Relaxed structures from a DFT study of Al on Si's site next to interstitial Co in Si (Fd-3m)

They can include metastable forms, forms that only their symmetry keeps from distorting, and reference structures, such as a clean host or a free molecule. Many lattices were held, and may come from another functional. Learned potentials proposed many of the starting structures, and made any amorphous part.

A supercell with the defect (1 Al, 1 Co and 215 Si atoms, net moment 2 μB), relaxed in r2SCAN:
217
Lattice="16.3327 0 0 0 0 16.3327 0 -16.3327 0" pbc="T T T"
Si 3.391 -12.89 0.64
Si 8.887 -2.053 0.64
Si 0.677 -15.657 0.678
Si 6.122 -15.655 0.678
Si 11.571 -15.651 0.681
Si 8.851 -12.926 0.675
Si 14.294 -12.93 0.68
Si 0.679 -10.205 0.679
Si 6.126 -10.206 0.681
Si 11.57 -10.207 0.68
Si 3.402 -7.485 0.681
Si 8.846 -7.483 0.68
Si 14.291 -7.486 0.681
Si 0.68 -4.764 0.683
Si 6.12 -4.767 0.679
Si 11.571 -4.766 0.68
Si 3.398 -2.047 0.683
Si 14.292 -2.042 0.681
Si 10.204 -14.287 2.037
Si 15.654 -14.292 2.041
Si 4.731 -14.248 1.998
Si 2.037 -11.565 2.044
Si 7.49 -11.573 2.037
Si 12.932 -11.569 2.038
Si 4.764 -8.846 2.042
Si 10.208 -8.845 2.038
Si 15.653 -8.845 2.041
Si 2.045 -6.121 2.044
Si 7.485 -6.123 2.041
Si 12.932 -6.124 2.041
Si 4.771 -3.397 2.035
Si 10.212 -3.407 2.044
Si 15.656 -3.399 2.045
Si 2.047 -0.674 2.035
Si 7.528 -0.713 1.998
Si 12.931 -0.68 2.042
Si 8.849 -15.656 3.404
Si 14.293 -15.654 3.403
Si 3.396 -15.611 3.361
Si 0.675 -12.928 3.407
Si 6.121 -12.928 3.404
Si 11.572 -12.932 3.401
Si 3.404 -10.209 3.403
Si 8.845 -10.205 3.401
Si 14.289 -10.206 3.402
Si 0.681 -7.486 3.404
Si 6.123 -7.483 3.403
Si 11.571 -7.488 3.402
Si 3.404 -4.755 3.407
Si 8.849 -4.769 3.407
Si 14.291 -4.763 3.404
Si 0.689 -2.04 3.407
Si 6.167 -2.049 3.361
Si 11.568 -2.04 3.403
Co 6.073 -15.705 3.454
Si 2.047 -14.284 4.756
Si 12.932 -14.292 4.762
Si 7.528 -14.249 4.793
Si 4.757 -11.574 4.771
Si 15.649 -11.565 4.763
Si 10.228 -11.549 4.755
Si 2.042 -8.847 4.765
Si 7.485 -8.844 4.762
Si 12.932 -8.845 4.763
Si 4.763 -6.121 4.764
Si 10.212 -6.128 4.763
Si 15.639 -6.138 4.766
Si 2.011 -3.434 4.777
Si 7.493 -3.398 4.756
Si 12.929 -3.402 4.765
Al 4.684 -0.761 4.843
Si 10.203 -0.688 4.771
Si 15.656 -0.681 4.764
Si 0.689 -15.656 6.122
Si 11.569 -15.652 6.123
Si 6.166 -15.611 6.131
Si 3.396 -12.931 6.129
Si 8.886 -12.891 6.134
Si 14.292 -12.931 6.125
Si 0.679 -10.208 6.126
Si 6.125 -10.208 6.123
Si 11.577 -10.2 6.126
Si 3.402 -7.485 6.126
Si 8.846 -7.485 6.125
Si 14.285 -7.492 6.128
Si 0.657 -4.787 6.13
Si 6.121 -4.755 6.122
Si 11.569 -4.766 6.126
Si 8.846 -2.048 6.13
Si 14.292 -2.042 6.126
Si 3.312 -2.132 6.218
Si 4.771 -14.284 7.478
Si 10.212 -14.294 7.489
Si 15.657 -14.294 7.482
Si 2.039 -11.568 7.488
Si 7.483 -11.565 7.489
Si 12.932 -11.569 7.484
Si 4.763 -8.847 7.485
Si 10.208 -8.845 7.484
Si 15.651 -8.848 7.488
Si 2.039 -6.129 7.491
Si 7.483 -6.12 7.482
Si 12.928 -6.126 7.488
Si 4.754 -3.434 7.518
Si 10.209 -3.405 7.488
Si 15.647 -3.405 7.491
Si 2.011 -0.69 7.518
Si 7.493 -0.673 7.479
Si 12.93 -0.682 7.486
Si 3.406 -15.654 8.839
Si 14.292 -15.653 8.847
Si 0.68 -12.933 8.848
Si 11.571 -12.929 8.847
Si 3.401 -10.208 8.848
Si 8.848 -10.206 8.847
Si 14.291 -10.21 8.848
Si 6.124 -7.485 8.847
Si 11.566 -7.486 8.848
Si 8.844 -4.764 8.848
Si 6.122 -2.038 8.839
Si 11.569 -2.043 8.849
Si 8.849 -15.658 8.85
Si 6.119 -12.928 8.85
Si 0.678 -7.49 8.851
Si 3.401 -4.787 8.873
Si 14.287 -4.766 8.851
Si 0.657 -2.043 8.872
Si 2.047 -14.293 10.205
Si 7.486 -14.291 10.204
Si 12.932 -14.29 10.206
Si 4.764 -11.565 10.21
Si 10.209 -11.568 10.205
Si 15.652 -11.571 10.208
Si 2.041 -8.849 10.211
Si 7.486 -8.845 10.206
Si 12.93 -8.847 10.207
Si 4.763 -6.139 10.223
Si 10.206 -6.124 10.208
Si 15.652 -6.125 10.21
Si 2.039 -3.405 10.214
Si 7.483 -3.398 10.205
Si 12.928 -3.404 10.211
Si 4.764 -0.68 10.205
Si 10.212 -0.68 10.211
Si 15.638 -0.681 10.223
Si 0.681 -15.652 11.57
Si 6.125 -15.652 11.566
Si 11.57 -15.652 11.569
Si 3.403 -12.93 11.569
Si 8.847 -12.93 11.564
Si 14.291 -12.931 11.569
Si 0.679 -10.21 11.57
Si 6.125 -10.207 11.569
Si 11.569 -10.208 11.569
Si 3.4 -7.493 11.577
Si 8.846 -7.486 11.569
Si 14.29 -7.487 11.57
Si 0.678 -4.766 11.574
Si 6.125 -4.763 11.57
Si 11.566 -4.765 11.57
Si 3.403 -2.041 11.569
Si 8.846 -2.042 11.569
Si 14.284 -2.044 11.577
Si 4.765 -14.292 12.928
Si 10.208 -14.288 12.927
Si 15.653 -14.29 12.929
Si 2.042 -11.569 12.928
Si 7.489 -11.569 12.927
Si 12.931 -11.568 12.928
Si 4.766 -8.846 12.928
Si 10.209 -8.846 12.928
Si 15.652 -8.847 12.93
Si 2.041 -6.126 12.933
Si 7.487 -6.124 12.929
Si 12.93 -6.125 12.93
Si 4.763 -3.402 12.931
Si 10.208 -3.402 12.929
Si 15.651 -3.403 12.933
Si 2.042 -0.681 12.931
Si 7.485 -0.679 12.928
Si 12.931 -0.678 12.928
Si 3.405 -15.652 14.292
Si 8.846 -15.65 14.288
Si 14.29 -15.651 14.29
Si 0.679 -12.928 14.289
Si 6.127 -12.931 14.288
Si 11.57 -12.93 14.289
Si 3.401 -10.198 14.282
Si 8.847 -10.207 14.289
Si 14.291 -10.208 14.291
Si 0.678 -7.486 14.293
Si 6.126 -7.487 14.29
Si 11.569 -7.486 14.291
Si 3.402 -4.765 14.292
Si 8.848 -4.765 14.289
Si 14.291 -4.766 14.293
Si 0.679 -2.042 14.292
Si 6.124 -2.04 14.292
Si 11.578 -2.044 14.283
Si 2.038 -14.294 15.648
Si 10.212 -11.565 15.647
Si 4.771 -11.549 15.631
Si 4.765 -6.128 15.649
Si 7.483 -3.406 15.648
Si 10.228 -0.673 15.631
Si 15.649 -0.679 15.649
Si 7.49 -14.287 15.655
Si 12.931 -14.288 15.651
Si 15.653 -11.568 15.651
Si 2.042 -8.844 15.652
Si 7.489 -8.846 15.651
Si 12.931 -8.846 15.652
Si 10.209 -6.124 15.651
Si 15.652 -6.125 15.654
Si 2.04 -3.405 15.652
Si 12.932 -3.403 15.652
Si 4.756 -0.688 15.657

A supercell with the defect (1 Al, 1 Co and 63 Si atoms, net moment 2 μB), relaxed in HSE06:
65
Lattice="10.8884 0 0 0 0 10.8885 0 -10.8885 0" pbc="T T T"
Si 8.883 -7.5 0.646
Si 3.389 -2.005 0.646
Si 0.681 -10.207 0.682
Si 6.121 -10.21 0.68
Si 3.399 -7.489 0.682
Si 0.679 -4.767 0.679
Si 6.122 -4.766 0.671
Si 8.849 -2.04 0.677
Si 4.773 -8.842 2.032
Si 10.216 -8.846 2.045
Si 7.53 -6.163 1.997
Si 2.046 -6.115 2.031
Si 4.726 -3.358 1.997
Si 10.209 -3.396 2.034
Si 2.043 -0.673 2.045
Si 7.492 -0.679 2.035
Si 3.407 -10.202 3.405
Si 8.848 -10.211 3.406
Si 0.687 -7.482 3.404
Si 6.157 -7.504 3.37
Si 8.857 -4.768 3.404
Si 3.385 -4.731 3.369
Si 0.677 -2.04 3.405
Si 6.122 -2.033 3.405
Co 6.059 -4.83 3.468
Si 2.016 -8.873 4.771
Si 7.496 -8.842 4.753
Si 10.209 -6.131 4.769
Si 2.046 -3.392 4.752
Si 7.531 -3.359 4.798
Si 4.758 -0.68 4.77
Si 10.215 -0.673 4.754
Al 4.673 -6.216 4.856
Si 0.667 -10.222 6.128
Si 6.123 -10.201 6.12
Si 8.845 -7.49 6.128
Si 0.687 -4.765 6.12
Si 6.159 -4.73 6.142
Si 3.398 -2.044 6.128
Si 8.881 -2.007 6.138
Si 3.303 -7.585 6.225
Si 4.758 -8.873 7.512
Si 10.208 -8.846 7.486
Si 2.016 -6.13 7.512
Si 7.496 -6.115 7.48
Si 4.774 -3.392 7.48
Si 10.215 -3.406 7.483
Si 2.042 -0.681 7.486
Si 7.483 -0.673 7.483
Si 8.844 -10.208 8.847
Si 6.124 -7.481 8.84
Si 3.408 -4.764 8.84
Si 8.848 -4.768 8.849
Si 0.681 -2.044 8.847
Si 6.121 -2.04 8.849
Si 3.401 -10.222 8.86
Si 0.666 -7.487 8.86
Si 2.042 -8.846 10.207
Si 7.483 -8.845 10.201
Si 4.758 -6.13 10.207
Si 10.216 -6.115 10.2
Si 2.044 -3.405 10.201
Si 7.492 -3.396 10.205
Si 4.774 -0.672 10.2
Si 10.211 -0.677 10.204

A supercell with the defect (1 Al, 1 Co and 63 Si atoms, net moment 2 μB), relaxed in PBEsol:
65
Lattice="10.8884 0 0 0 0 10.8885 0 -10.8885 0" pbc="T T T"
Si 0.678 -10.21 0.684
Si 6.123 -10.203 0.682
Si 3.398 -7.489 0.678
Si 8.873 -7.487 0.654
Si 0.685 -4.765 0.682
Si 6.12 -4.768 0.682
Si 3.402 -2.015 0.654
Si 8.849 -2.04 0.679
Si 4.774 -8.824 2.042
Si 10.212 -8.839 2.043
Si 2.064 -6.114 2.041
Si 7.529 -6.126 1.999
Si 4.763 -3.359 1.999
Si 10.21 -3.399 2.037
Si 2.05 -0.676 2.044
Si 7.489 -0.679 2.038
Si 3.411 -10.199 3.403
Si 8.843 -10.202 3.404
Si 0.691 -7.478 3.403
Si 6.169 -7.452 3.357
Si 8.849 -4.77 3.407
Si 3.435 -4.719 3.357
Si 0.686 -2.045 3.404
Si 6.119 -2.041 3.407
Co 6 -4.89 3.524
Si 2.008 -8.881 4.768
Si 7.483 -8.823 4.753
Si 10.208 -6.131 4.768
Si 2.065 -3.404 4.753
Si 7.529 -3.36 4.76
Si 4.759 -0.682 4.768
Si 10.214 -0.674 4.753
Al 4.649 -6.238 4.878
Si 0.663 -10.225 6.132
Si 6.123 -10.198 6.116
Si 8.848 -7.49 6.129
Si 0.69 -4.765 6.116
Si 6.17 -4.718 6.09
Si 3.398 -2.04 6.129
Si 8.873 -2.016 6.123
Si 3.284 -7.604 6.245
Si 4.761 -8.88 7.52
Si 10.206 -8.849 7.489
Si 2.008 -6.128 7.521
Si 7.486 -6.112 7.462
Si 4.776 -3.403 7.462
Si 10.213 -3.404 7.476
Si 2.04 -0.682 7.489
Si 7.484 -0.675 7.476
Si 8.844 -10.21 8.849
Si 6.125 -7.476 8.836
Si 3.413 -4.764 8.836
Si 8.844 -4.763 8.841
Si 0.679 -2.046 8.849
Si 6.125 -2.044 8.841
Si 3.397 -10.225 8.866
Si 0.663 -7.491 8.866
Si 2.039 -8.849 10.211
Si 7.483 -8.838 10.202
Si 4.761 -6.129 10.209
Si 10.212 -6.114 10.202
Si 2.051 -3.406 10.202
Si 7.49 -3.399 10.207
Si 4.773 -0.676 10.202
Si 10.21 -0.679 10.206

A supercell with the defect (1 Al, 1 Co and 63 Si atoms, net moment 2 μB), relaxed in RPBE:
65
Lattice="10.8884 0 0 0 0 10.8885 0 -10.8885 0" pbc="T T T"
Si 8.88 -7.492 0.648
Si 3.397 -2.008 0.648
Si 0.679 -10.21 0.684
Si 6.123 -10.205 0.682
Si 3.398 -7.49 0.68
Si 0.683 -4.765 0.682
Si 6.12 -4.768 0.68
Si 8.848 -2.04 0.679
Si 4.772 -8.831 2.039
Si 10.213 -8.842 2.044
Si 2.056 -6.117 2.039
Si 7.533 -6.142 1.994
Si 4.746 -3.357 1.995
Si 10.208 -3.399 2.037
Si 2.047 -0.675 2.044
Si 7.488 -0.681 2.038
Si 3.41 -10.201 3.405
Si 8.843 -10.205 3.404
Si 0.688 -7.48 3.405
Si 6.167 -7.471 3.359
Si 8.849 -4.77 3.407
Si 3.417 -4.722 3.359
Si 0.683 -2.045 3.404
Si 6.119 -2.041 3.407
Co 6.028 -4.862 3.499
Si 2.012 -8.877 4.769
Si 7.486 -8.83 4.754
Si 10.206 -6.131 4.769
Si 2.058 -3.402 4.755
Si 7.534 -3.356 4.778
Si 4.759 -0.683 4.769
Si 10.216 -0.672 4.752
Al 4.659 -6.229 4.869
Si 0.665 -10.222 6.131
Si 6.123 -10.2 6.118
Si 8.846 -7.49 6.129
Si 0.688 -4.766 6.118
Si 6.168 -4.719 6.108
Si 3.397 -2.041 6.129
Si 8.88 -2.008 6.13
Si 3.293 -7.595 6.236
Si 4.76 -8.878 7.517
Si 10.206 -8.848 7.488
Si 2.011 -6.128 7.517
Si 7.487 -6.114 7.469
Si 4.773 -3.4 7.469
Si 10.214 -3.405 7.48
Si 2.039 -0.682 7.488
Si 7.484 -0.674 7.48
Si 8.844 -10.209 8.849
Si 6.124 -7.478 8.839
Si 3.411 -4.765 8.839
Si 8.844 -4.764 8.843
Si 0.679 -2.045 8.849
Si 6.125 -2.044 8.843
Si 3.398 -10.223 8.863
Si 0.665 -7.491 8.863
Si 2.04 -8.849 10.21
Si 7.483 -8.841 10.202
Si 4.759 -6.13 10.21
Si 10.215 -6.113 10.199
Si 2.048 -3.405 10.203
Si 7.489 -3.399 10.208
Si 4.775 -0.674 10.199
Si 10.21 -0.679 10.206

A supercell with the defect (1 Al, 1 Co and 63 Si atoms, net moment 2 μB), relaxed in r2SCAN:
65
Lattice="10.8884 0 0 0 0 10.8885 0 -10.8885 0" pbc="T T T"
Si 0.681 -10.207 0.682
Si 6.121 -10.208 0.681
Si 3.4 -7.488 0.68
Si 8.878 -7.496 0.65
Si 0.681 -4.767 0.681
Si 6.124 -4.765 0.676
Si 3.392 -2.01 0.65
Si 8.851 -2.037 0.675
Si 4.771 -8.839 2.035
Si 10.213 -8.846 2.047
Si 7.523 -6.156 2.004
Si 2.05 -6.118 2.035
Si 4.733 -3.365 2.004
Si 10.206 -3.397 2.036
Si 2.042 -0.676 2.046
Si 7.491 -0.682 2.036
Si 3.407 -10.2 3.404
Si 8.847 -10.208 3.406
Si 0.689 -7.481 3.404
Si 6.163 -7.491 3.364
Si 8.851 -4.766 3.404
Si 3.397 -4.726 3.364
Si 0.68 -2.042 3.406
Si 6.122 -2.038 3.404
Co 6.062 -4.827 3.466
Si 2.015 -8.873 4.774
Si 7.491 -8.839 4.755
Al 4.68 -6.209 4.847
Si 10.207 -6.131 4.769
Si 2.05 -3.397 4.755
Si 7.523 -3.365 4.793
Si 4.758 -0.681 4.769
Si 10.213 -0.675 4.755
Si 0.666 -10.222 6.128
Si 6.123 -10.199 6.119
Si 8.848 -7.489 6.127
Si 0.689 -4.766 6.119
Si 6.163 -4.726 6.129
Si 3.399 -2.041 6.127
Si 8.877 -2.011 6.135
Si 3.314 -7.574 6.214
Si 4.755 -8.873 7.512
Si 10.206 -8.848 7.488
Si 2.016 -6.133 7.513
Si 7.492 -6.117 7.476
Si 4.771 -3.397 7.477
Si 10.213 -3.407 7.484
Si 2.041 -0.683 7.488
Si 7.481 -0.675 7.484
Si 8.844 -10.207 8.846
Si 6.124 -7.48 8.838
Si 3.408 -4.765 8.839
Si 8.847 -4.767 8.846
Si 0.682 -2.044 8.846
Si 6.121 -2.041 8.846
Si 3.402 -10.223 8.862
Si 0.666 -7.486 8.862
Si 2.04 -8.848 10.209
Si 7.481 -8.845 10.203
Si 4.759 -6.13 10.209
Si 10.212 -6.115 10.204
Si 2.044 -3.408 10.204
Si 7.491 -3.398 10.208
Si 4.773 -0.676 10.204
Si 10.211 -0.678 10.204
